Relaxed structures: C2/c Ba2ZnO3(001) on Pm-3m SrTiO3(110)

2 cells of Ba2ZnO3(001) on 3 of SrTiO3(110), with [100] along [1-10]; the film is strained by +3.3% and −4.9% in the plane and +0.8% along its normal. The learned potential PET-MAD placed the film on the substrate, for up to three pairs of terminations. DFT then relaxed up to 6 Å on each side of the interface, with the rest of the substrate held and the rest of the film rigid, and the same atoms of each slab alone.

The interface (24 Ba, 99 O, 21 Sr, 21 Ti and 12 Zn atoms), relaxed in r2SCAN+rVV10:
177
Lattice="0 5.5182 0 -11.7059 0 0 0 0 51.2" pbc="T T F"
O -9.752 4.438 6.643
O -5.85 4.438 6.643
O -1.948 4.438 6.643
O -11.704 2.602 7.549
O -7.802 2.602 7.549
O -3.9 2.602 7.549
Sr -11.704 0.075 7.725
Sr -7.802 0.075 7.725
Sr -3.901 0.075 7.725
Ti -9.754 3.034 7.672
Ti -5.852 3.034 7.672
Ti -1.95 3.034 7.672
O -9.754 1.203 8.962
O -5.852 1.203 8.962
O -1.95 1.203 8.962
O -9.755 3.964 9.222
O -5.854 3.964 9.222
O -1.952 3.964 9.222
Ti -9.753 0.065 10.449
Ti -5.851 0.065 10.449
Ti -1.949 0.065 10.449
Sr -11.705 2.793 10.495
Sr -7.803 2.793 10.495
Sr -3.901 2.793 10.495
O -7.804 5.502 10.457
O -3.902 5.502 10.457
O 0 5.502 10.457
O -9.755 1.38 11.842
O -5.853 1.38 11.842
O -1.951 1.38 11.842
O -9.755 4.139 11.842
O -5.853 4.139 11.842
O -1.951 4.139 11.842
Sr -7.804 0 13.222
Sr -3.902 0 13.222
Sr 0 0 13.222
Ti -9.755 2.759 13.222
O -7.804 2.759 13.222
Ti -5.853 2.759 13.222
O -3.902 2.759 13.222
Ti -1.951 2.759 13.222
O 0 2.759 13.222
O -9.755 1.38 14.601
O -5.853 1.38 14.601
O -1.951 1.38 14.601
O -9.755 4.139 14.601
O -5.853 4.139 14.601
O -1.951 4.139 14.601
Ti -9.755 0 15.981
O -7.804 0 15.981
Ti -5.853 0 15.981
O -3.902 0 15.981
Ti -1.951 0 15.981
O 0 0 15.981
Sr -7.804 2.759 15.981
Sr -3.902 2.759 15.981
Sr 0 2.759 15.981
O -9.755 1.38 17.36
O -5.853 1.38 17.36
O -1.951 1.38 17.36
O -9.755 4.139 17.36
O -5.853 4.139 17.36
O -1.951 4.139 17.36
Sr -7.804 0 18.74
Sr -3.902 0 18.74
Sr 0 0 18.74
Ti -9.755 2.759 18.74
O -7.804 2.759 18.74
Ti -5.853 2.759 18.74
O -3.902 2.759 18.74
Ti -1.951 2.759 18.74
O 0 2.759 18.74
O -5.86 1.322 20.063
O -5.866 4.086 20.126
O -9.767 4.195 20.062
O -1.92 4.169 20.058
O -9.753 1.447 20.226
O -1.951 1.426 20.193
Sr -0.034 2.78 21.424
Ti -9.76 0.018 21.484
Ti -1.948 0.055 21.508
Sr -7.69 2.736 21.486
Sr -3.965 2.756 21.486
O -11.702 5.501 21.474
O -7.829 5.497 21.518
Ti -5.857 5.505 21.528
O -3.879 5.454 21.476
O -9.777 3.912 22.721
O -1.929 3.957 22.714
O -5.791 1.377 22.758
O -5.858 4.145 22.902
O -9.812 1.054 23.131
O -1.956 1.153 23.059
O -7.842 2.464 24.147
Ti -9.721 2.771 24.089
Sr -3.995 5.48 24.133
O -3.852 2.658 24.245
Ti -1.975 2.973 24.203
Sr -7.695 5.395 24.264
Sr -11.694 0.01 24.369
Ti -5.824 2.639 24.427
O -0.049 2.61 24.366
O -1.994 4.33 25.428
O -5.824 1.167 25.48
O -9.592 3.829 25.561
O -6.09 3.912 25.684
O -11.332 0.585 26.726
Ba -11.558 3.097 27.118
Ba -7.963 2.847 27.325
Ba -5.648 5.46 27.614
O -8.109 5.507 27.936
Ba -1.769 0.153 28.094
O -2.18 2.655 28.128
Zn -10.038 0.3 28.154
Zn -3.917 2.808 28.648
O -9.893 1.972 29.227
O -5.376 1.882 29.315
O -11.213 4.703 29.371
O -4.034 4.554 29.492
Zn -9.948 3.539 30.371
Zn -4.118 0.682 30.546
Ba -7.761 0.825 30.543
Ba -1.701 3.501 30.755
O -2.198 0.906 30.877
O -8.074 3.736 30.933
Ba -11.217 0.735 31.584
Ba -5.493 3.479 31.62
O -5.295 0.698 32.115
O -11.149 3.457 32.115
O -8.922 0.812 32.946
O -3.069 3.571 32.946
Ba -2.96 0.771 33.468
Ba -8.813 3.531 33.468
O -0.296 0.566 34.205
O -6.149 3.325 34.205
Ba -6.555 0.744 34.443
Ba -0.702 3.503 34.443
Zn -10.053 0.741 34.589
Zn -4.2 3.5 34.589
O -10.095 2.333 35.678
O -3.042 2.317 35.692
O -8.895 5.076 35.692
O -4.242 5.092 35.678
Zn -4.209 1.15 36.789
Zn -10.062 3.909 36.789
Ba -0.716 1.144 36.93
Ba -6.569 3.903 36.93
O -6.147 1.386 37.166
O -0.294 4.145 37.166
Ba -8.82 1.121 37.906
Ba -2.967 3.88 37.906
O -3.066 1.005 38.424
O -8.919 3.764 38.424
O -11.153 1.223 39.264
O -5.3 3.982 39.264
Ba -5.395 1.143 39.798
Ba -11.248 3.902 39.798
O -8.073 0.927 40.524
O -2.22 3.686 40.524
Ba -1.818 1.115 40.728
Ba -7.671 3.874 40.728
Zn -10.035 1.113 40.925
Zn -4.182 3.872 40.925
O -5.343 2.702 42.004
O -11.196 5.461 42.004
O -10.021 2.655 42.081
O -4.168 5.414 42.081
Ba -7.632 1.53 43.17
Zn -4.146 1.507 43.189
Zn -9.999 4.266 43.189
Ba -1.779 4.289 43.17
O -2.176 1.756 43.375
O -8.029 4.515 43.375
Ba -11.452 1.514 44.207
Ba -5.599 4.273 44.207
O -5.507 1.3 44.537
O -11.36 4.059 44.537

The strained slab of C2/c Ba2ZnO3(001) alone (24 Ba, 36 O and 12 Zn atoms), relaxed in r2SCAN+rVV10:
72
Lattice="0 5.5182 0 -11.7059 0 0 0 0 30.72" pbc="T T F"
O -11.348 0.592 6.525
O -5.495 3.351 6.525
Ba -5.573 0.385 6.85
Ba -11.426 3.144 6.85
O -7.998 0.144 7.679
O -2.145 2.904 7.679
Zn -9.973 0.382 7.86
Ba -1.77 0.369 7.888
Ba -7.623 3.128 7.888
Zn -4.12 3.141 7.86
O -5.32 1.934 9.04
O -9.992 1.985 8.988
O -11.173 4.693 9.041
O -4.139 4.744 8.988
Zn -4.15 0.78 10.131
Zn -10.003 3.539 10.131
Ba -7.651 0.767 10.316
Ba -1.798 3.526 10.316
O -2.184 0.95 10.522
O -8.037 3.709 10.522
Ba -11.227 0.749 11.252
Ba -5.375 3.508 11.252
O -5.276 0.7 11.788
O -11.129 3.459 11.788
O -8.903 0.814 12.619
O -3.05 3.573 12.619
Ba -2.94 0.773 13.141
Ba -8.793 3.533 13.141
O -0.277 0.568 13.878
O -6.129 3.327 13.878
Ba -6.536 0.745 14.116
Ba -0.683 3.505 14.116
Zn -10.034 0.743 14.262
Zn -4.181 3.502 14.262
O -10.076 2.335 15.352
O -3.022 2.319 15.365
O -8.876 5.078 15.365
O -4.223 5.094 15.352
Zn -4.19 1.152 16.462
Zn -10.043 3.911 16.462
Ba -0.697 1.146 16.603
Ba -6.55 3.905 16.603
O -6.128 1.388 16.839
O -0.275 4.147 16.839
Ba -8.801 1.123 17.58
Ba -2.948 3.882 17.58
O -3.047 1.007 18.097
O -8.9 3.766 18.097
O -11.134 1.225 18.937
O -5.281 3.984 18.937
Ba -5.376 1.145 19.472
Ba -11.229 3.904 19.472
O -8.054 0.929 20.198
O -2.201 3.688 20.198
Ba -1.799 1.117 20.401
Ba -7.652 3.876 20.401
Zn -10.016 1.115 20.598
Zn -4.163 3.874 20.598
O -5.324 2.704 21.677
O -11.177 5.463 21.677
O -10.002 2.656 21.754
O -4.149 5.416 21.754
Ba -7.613 1.532 22.843
Ba -1.76 4.291 22.843
Zn -4.127 1.509 22.862
Zn -9.98 4.268 22.862
O -2.157 1.758 23.049
O -8.01 4.517 23.049
Ba -11.433 1.516 23.88
Ba -5.58 4.275 23.88
O -5.488 1.302 24.21
O -11.341 4.061 24.21
